Relaxed point defects in GeCaTe2Mg2Li2 (R-3m)

Each is one defect in a periodic cell, named by the atoms that it adds and removes. Nearby atoms may have rearranged, and its site needn't be the most stable one. Unless it was free, the lattice is the bulk crystal's, which may come from another functional.

One Te vacancy (Ca8Ge8Li16Mg16Te15), relaxed in r2SCAN+rVV10:
63
Lattice="-11.2375 3.8928 0 -2.2475 -11.6784 0 15.7325 -6.488 11.1831" pbc="T T T"
Ge -11.238 -3.894 0.003
Ge -6.742 -3.899 0.002
Ge -2.247 -3.893 0.005
Ge -8.985 0.005 0.005
Ge -0.008 0.004 -0.001
Mg -4.521 -10.367 0.832
Mg -11.244 -6.489 0.838
Mg -6.745 -6.516 0.835
Mg -2.25 -6.491 0.844
Mg -8.985 -2.596 0.845
Mg -4.496 -2.596 0.845
Mg 0.001 -2.589 0.842
Mg -6.721 1.313 0.835
Li -2.258 -11.675 2.686
Li -8.992 -7.783 2.69
Li -4.498 -7.788 2.691
Li 0.001 -7.787 2.697
Li -6.738 -3.897 2.695
Li -2.247 -3.895 2.7
Li 2.252 -3.888 2.695
Li -4.499 0.003 2.693
Te -4.491 -10.384 3.788
Te -0.015 -10.388 3.789
Te -6.742 -6.489 3.773
Te -2.248 -6.5 3.78
Te 2.25 -6.486 3.776
Te -4.486 -2.588 3.783
Te -0.001 -2.584 3.791
Te 4.488 -2.586 3.778
Ca 4.487 -12.972 5.6
Ca -2.252 -9.094 5.6
Ca 2.247 -9.084 5.595
Ca 6.748 -9.084 5.601
Ca -0.001 -5.199 5.6
Ca 4.498 -5.183 5.6
Ca -2.239 -1.291 5.6
Ca 2.238 -1.295 5.598
Te 2.216 -11.677 7.417
Te 6.751 -11.699 7.418
Te -0.014 -7.813 7.417
Te 4.495 -7.786 7.418
Te 9.007 -7.763 7.418
Te 2.233 -3.875 7.417
Te 6.77 -3.888 7.417
Li 6.845 -14.331 8.461
Li -0.109 -10.443 8.46
Li 4.489 -10.388 8.493
Li 8.993 -10.376 8.494
Li 2.239 -6.491 8.493
Li 6.746 -6.485 8.495
Li 11.238 -6.367 8.461
Li 4.498 -2.596 8.491
Mg 8.986 -15.572 10.178
Mg 2.236 -11.672 10.335
Mg 6.741 -11.688 10.338
Mg 11.238 -11.69 10.338
Mg 4.499 -7.784 10.344
Mg 9 -7.785 10.339
Mg 13.473 -7.783 10.336
Mg 6.747 -3.885 10.336
Ge 6.744 -14.275 11.17
Ge 11.23 -14.278 11.169
Ge 11.236 -6.482 11.171
